Relaxed structures from a DFT study of SiCl4 adsorbed on AlN(0001), with OH on three in four of the top Al atoms and H2O on the rest

They can include metastable forms and reference structures, such as a clean host or a free molecule. Learned potentials proposed many of the starting structures, and made any amorphous part.

A slab (Al48Cl4H24N48O12Si), relaxed in r2SCAN+rVV10 with the first 57 atoms held:
137
Lattice="10.7517 0 0 -5.3759 9.3113 0 0 0 32" pbc="T T F"
H 1.787 0.009 5.001
H -0.886 1.552 5
H 1.787 3.095 5.001
H 7.163 3.113 5
H 4.49 4.656 5.001
H 1.786 6.216 5.001
H 7.163 6.199 5.001
H -0.886 7.76 5.001
H 1.787 9.302 5.001
N 7.169 0.002 6.023
N 4.48 1.552 6.023
N 9.854 1.552 6.022
N 1.793 3.105 6.023
N 7.169 3.102 6.023
N -0.896 4.656 6.023
N 4.478 4.656 6.023
N -3.583 6.209 6.023
N 1.793 6.206 6.023
N -0.898 7.76 6.023
N 4.48 7.759 6.023
N -3.583 9.31 6.023
Al 3.62 0.064 6.588
Al 0.896 1.552 6.617
Al 6.199 1.552 6.587
Al 3.621 3.04 6.587
Al -1.756 3.167 6.588
Al 0.823 4.655 6.587
Al 6.272 4.655 6.618
Al -1.755 6.144 6.587
Al 3.62 6.271 6.587
Al 0.896 7.76 6.617
Al 6.199 7.759 6.587
Al 3.621 9.248 6.588
N 3.584 0 8.482
N 8.96 0 8.482
N 0.896 1.552 8.482
N 6.272 1.552 8.482
N -1.792 3.104 8.482
N 3.584 3.104 8.482
N 0.896 4.656 8.482
N 6.272 4.656 8.482
N -1.792 6.207 8.482
N 3.584 6.207 8.482
N -4.48 7.759 8.482
N 0.896 7.759 8.482
Al 1.792 0 9.071
Al 7.168 0 9.071
Al -0.896 1.552 9.071
Al 4.48 1.552 9.071
Al 1.792 3.104 9.071
Al 7.168 3.104 9.071
Al -0.896 4.656 9.071
Al 4.48 4.656 9.071
Al -3.584 6.207 9.071
Al 1.792 6.207 9.071
Al -0.896 7.759 9.071
Al 4.48 7.759 9.071
N 1.785 0.003 10.938
N 4.478 1.56 10.949
N 9.85 1.551 10.935
N 7.163 3.109 10.942
N -3.576 6.202 10.938
N 1.792 3.112 10.96
N -0.879 4.65 10.952
N 4.474 4.661 10.969
N 1.788 6.212 10.976
N 4.477 7.745 10.954
N -0.884 7.761 10.959
N 1.785 9.302 10.959
Al 3.58 0.008 11.539
Al 0.886 1.559 11.542
Al 6.274 7.75 11.547
Al 3.589 9.305 11.55
Al 6.27 1.556 11.557
Al -1.793 3.106 11.551
Al 3.58 3.102 11.589
Al 0.902 4.661 11.618
Al 6.275 4.661 11.558
Al -1.782 6.195 11.552
Al 3.572 6.21 11.608
Al 0.9 7.754 11.608
N 3.561 0.01 13.408
N 0.871 1.548 13.397
N 6.276 1.557 13.432
N 8.95 3.102 13.416
N 6.28 4.67 13.427
N -1.77 6.19 13.416
N -4.462 7.747 13.416
N 3.592 9.297 13.413
N 3.587 3.097 13.49
N 0.908 4.661 13.53
N 3.568 6.207 13.526
N 0.889 7.767 13.535
Al 1.771 0.006 13.962
Al 7.189 0.023 14.021
Al 9.843 1.55 14.017
Al 7.171 3.107 14.03
Al 4.5 4.653 14.022
Al -3.566 6.212 14.044
Al -0.937 7.764 13.988
Al 4.488 1.52 14.078
Al 1.774 3.061 14.094
Al -0.909 4.631 14.084
Al 4.506 7.768 14.072
Al 1.784 6.209 14.216
O 1.564 0.046 15.777
O 7.558 0.142 15.776
O 4.546 1.114 15.773
O 9.621 1.478 15.769
O 1.619 2.637 15.773
O 6.97 3.208 15.792
O -1.174 4.434 15.806
O 4.852 4.558 15.793
O -3.334 6.341 15.802
O -1.302 7.74 15.757
O 4.862 7.908 15.763
H -2.218 7.229 15.942
H 8.414 0.714 15.994
H 1.505 1.022 16.039
H 5.743 4.082 15.996
O 1.799 6.234 15.981
H -4.665 8.828 16.008
H -0.943 2.311 16.223
H -2.875 5.564 16.156
H -1.241 8.625 16.181
H 7.783 3.419 16.27
H 5.122 1.589 16.377
H 2.007 3.126 16.518
H -0.613 4.819 16.49
H 4.315 7.709 16.529
H 4.216 4.492 16.569
H 1.657 9.155 16.567
Si 1.775 6.314 17.588
Cl 2.946 4.264 17.944
Cl 0.689 8.247 17.939
Cl 0.191 5.341 18.547
Cl 3.451 7.181 18.505

A slab (Al48Cl4H24N48O12Si), relaxed in r2SCAN+rVV10 with the first 57 atoms held:
137
Lattice="10.7517 0 0 -5.3759 9.3113 0 0 0 32" pbc="T T F"
H 1.787 0.009 5.001
H -0.886 1.552 5
H 1.787 3.095 5.001
H 7.163 3.113 5
H 4.49 4.656 5.001
H 1.786 6.216 5.001
H 7.163 6.199 5.001
H -0.886 7.76 5.001
H 1.787 9.302 5.001
N 7.169 0.002 6.023
N 4.48 1.552 6.023
N 9.854 1.552 6.022
N 1.793 3.105 6.023
N 7.169 3.102 6.023
N -0.896 4.656 6.023
N 4.478 4.656 6.023
N -3.583 6.209 6.023
N 1.793 6.206 6.023
N -0.898 7.76 6.023
N 4.48 7.759 6.023
N -3.583 9.31 6.023
Al 3.62 0.064 6.588
Al 0.896 1.552 6.617
Al 6.199 1.552 6.587
Al 3.621 3.04 6.587
Al -1.756 3.167 6.588
Al 0.823 4.655 6.587
Al 6.272 4.655 6.618
Al -1.755 6.144 6.587
Al 3.62 6.271 6.587
Al 0.896 7.76 6.617
Al 6.199 7.759 6.587
Al 3.621 9.248 6.588
N 3.584 0 8.482
N 8.96 0 8.482
N 0.896 1.552 8.482
N 6.272 1.552 8.482
N -1.792 3.104 8.482
N 3.584 3.104 8.482
N 0.896 4.656 8.482
N 6.272 4.656 8.482
N -1.792 6.207 8.482
N 3.584 6.207 8.482
N -4.48 7.759 8.482
N 0.896 7.759 8.482
Al 1.792 0 9.071
Al 7.168 0 9.071
Al -0.896 1.552 9.071
Al 4.48 1.552 9.071
Al 1.792 3.104 9.071
Al 7.168 3.104 9.071
Al -0.896 4.656 9.071
Al 4.48 4.656 9.071
Al -3.584 6.207 9.071
Al 1.792 6.207 9.071
Al -0.896 7.759 9.071
Al 4.48 7.759 9.071
N 1.782 0.008 10.948
N 9.848 1.556 10.945
N -3.579 6.198 10.946
N 4.484 7.755 10.947
N 4.485 1.554 10.955
N 1.797 3.105 10.957
N 7.161 3.109 10.951
N -0.882 4.65 10.953
N 4.482 4.654 10.955
N 1.788 6.212 10.961
N -0.896 7.762 10.955
N 1.791 9.306 10.957
Al 3.576 0.01 11.547
Al 6.276 7.749 11.549
Al 0.881 1.565 11.559
Al 6.277 1.556 11.571
Al 3.59 3.103 11.586
Al 8.952 3.111 11.57
Al 0.905 4.652 11.593
Al 6.27 4.657 11.584
Al -1.786 6.193 11.557
Al 3.587 6.207 11.571
Al 0.893 7.759 11.572
Al 3.593 9.307 11.557
N 3.551 0.006 13.428
N 0.859 1.563 13.429
N 8.94 3.119 13.442
N -1.77 6.191 13.43
N 3.588 6.216 13.446
N -4.458 7.748 13.423
N 3.594 9.295 13.432
N 6.289 1.544 13.458
N 3.604 3.089 13.474
N 0.927 4.651 13.492
N 6.27 4.67 13.462
N 0.873 7.771 13.473
Al 1.755 0.011 13.963
Al -0.929 7.758 13.979
Al 1.811 9.309 14.004
Al 4.491 1.524 14.076
Al 9.815 1.562 14.052
Al 1.805 3.071 14.09
Al 7.159 3.12 14.09
Al -0.883 4.636 14.088
Al 4.478 4.668 14.082
Al -3.563 6.206 14.061
Al 1.807 6.22 14.071
Al 4.505 7.752 14.06
O 1.519 0.066 15.799
O 4.541 1.124 15.792
O 9.556 1.477 15.788
O 1.798 2.704 15.813
O 6.921 3.204 15.826
O -0.938 4.508 15.828
O 4.379 4.79 15.827
O -3.363 6.394 15.815
O 1.855 6.49 15.819
O -1.189 7.813 15.803
O 4.704 7.896 15.812
O 2.012 9.075 15.837
H -2.067 7.328 16.017
H 2.02 8.065 16.027
H -4.722 8.898 16.03
H 8.24 0.172 16.133
H 1.511 1.035 16.068
H -1.173 8.771 16.094
H -0.957 2.3 16.238
H -3.092 5.565 16.233
H 4.936 7.058 16.234
H 5.239 1.564 16.291
H 2.53 3.049 16.335
H 5.114 4.35 16.275
H -0.22 4.909 16.326
H 2.571 6.019 16.27
H 7.635 2.88 16.381
Cl 4.074 2.817 18.684
Cl 5.908 5.575 18.768
Cl 2.61 5.767 18.961
Si 4.238 4.678 19.469
Cl 4.346 4.54 21.483

A slab (Al48H24N48O12), relaxed in r2SCAN+rVV10 with the first 57 atoms held:
132
Lattice="10.7517 0 0 -5.3759 9.3113 0 0 0 28" pbc="T T F"
H 1.787 0.009 5.001
H -0.886 1.552 5
H 1.787 3.095 5.001
H 7.163 3.113 5
H 4.49 4.656 5.001
H 1.786 6.216 5.001
H 7.163 6.199 5.001
H -0.886 7.76 5.001
H 1.787 9.302 5.001
N 7.169 0.002 6.023
N 4.48 1.552 6.023
N 9.854 1.552 6.022
N 1.793 3.105 6.023
N 7.169 3.102 6.023
N -0.896 4.656 6.023
N 4.478 4.656 6.023
N -3.583 6.209 6.023
N 1.793 6.206 6.023
N -0.898 7.76 6.023
N 4.48 7.759 6.023
N -3.583 9.31 6.023
Al 3.62 0.064 6.588
Al 0.896 1.552 6.617
Al 6.199 1.552 6.587
Al 3.621 3.04 6.587
Al -1.756 3.167 6.588
Al 0.823 4.655 6.587
Al 6.272 4.655 6.618
Al -1.755 6.144 6.587
Al 3.62 6.271 6.587
Al 0.896 7.76 6.617
Al 6.199 7.759 6.587
Al 3.621 9.248 6.588
N 3.584 0 8.482
N 8.96 0 8.482
N 0.896 1.552 8.482
N 6.272 1.552 8.482
N -1.792 3.104 8.482
N 3.584 3.104 8.482
N 0.896 4.656 8.482
N 6.272 4.656 8.482
N -1.792 6.207 8.482
N 3.584 6.207 8.482
N -4.48 7.759 8.482
N 0.896 7.759 8.482
Al 1.792 0 9.071
Al 7.168 0 9.071
Al -0.896 1.552 9.071
Al 4.48 1.552 9.071
Al 1.792 3.104 9.071
Al 7.168 3.104 9.071
Al -0.896 4.656 9.071
Al 4.48 4.656 9.071
Al -3.584 6.207 9.071
Al 1.792 6.207 9.071
Al -0.896 7.759 9.071
Al 4.48 7.759 9.071
N 1.785 0.006 10.946
N 9.849 1.553 10.946
N 7.157 3.11 10.947
N -3.575 6.2 10.947
N 4.482 7.751 10.945
N 4.484 1.553 10.954
N 1.799 3.106 10.955
N -0.885 4.652 10.952
N 4.479 4.656 10.955
N 1.787 6.214 10.964
N -0.891 7.759 10.962
N 1.787 9.306 10.955
Al 3.581 0.008 11.548
Al 0.89 1.564 11.545
Al 8.947 3.112 11.548
Al 6.273 7.749 11.546
Al 3.583 9.298 11.549
Al 6.275 1.554 11.579
Al 3.592 3.102 11.588
Al 0.904 4.655 11.591
Al 6.266 4.661 11.577
Al -1.784 6.196 11.568
Al 3.582 6.205 11.582
Al 0.899 7.762 11.596
N 3.554 0.003 13.428
N 0.867 1.56 13.419
N 8.937 3.105 13.419
N 6.267 4.678 13.449
N -4.463 7.749 13.416
N 3.593 9.293 13.42
N 6.283 1.556 13.462
N 3.603 3.088 13.477
N 0.915 4.642 13.483
N -1.765 6.184 13.455
N 3.583 6.215 13.46
N 0.884 7.775 13.499
Al 9.825 1.55 13.943
Al 1.761 0.003 13.955
Al -0.917 7.76 13.998
Al 7.187 0.014 14.088
Al 4.494 1.524 14.083
Al 1.806 3.077 14.084
Al 7.15 3.128 14.069
Al -0.884 4.615 14.074
Al 4.479 4.669 14.089
Al -3.572 6.21 14.061
Al 1.8 6.211 14.114
Al 4.495 7.755 14.06
O 1.521 0.063 15.784
O 7.434 0.151 15.838
O 4.553 1.133 15.805
O 9.605 1.532 15.779
O 1.794 2.678 15.802
O 7.041 3.224 15.816
O -0.963 4.297 15.815
O 4.407 4.766 15.836
O 1.78 6.289 15.85
O -3.413 6.446 15.809
O -1.191 7.846 15.818
O 4.7 7.945 15.806
H 8.725 1.022 16.005
H -4.716 8.876 16.015
H 1.522 1.032 16.057
H -1.119 2.461 16.113
H -2.064 7.391 16.05
H -1.159 8.822 16.076
H 5.378 1.363 16.252
H 2.524 3.026 16.324
H 7.833 3.513 16.279
H 5.108 4.274 16.281
H -0.267 4.708 16.341
H 7.424 5.642 16.329
H 2.517 5.846 16.287
H 4.886 7.109 16.254
H 2.197 8.605 16.268
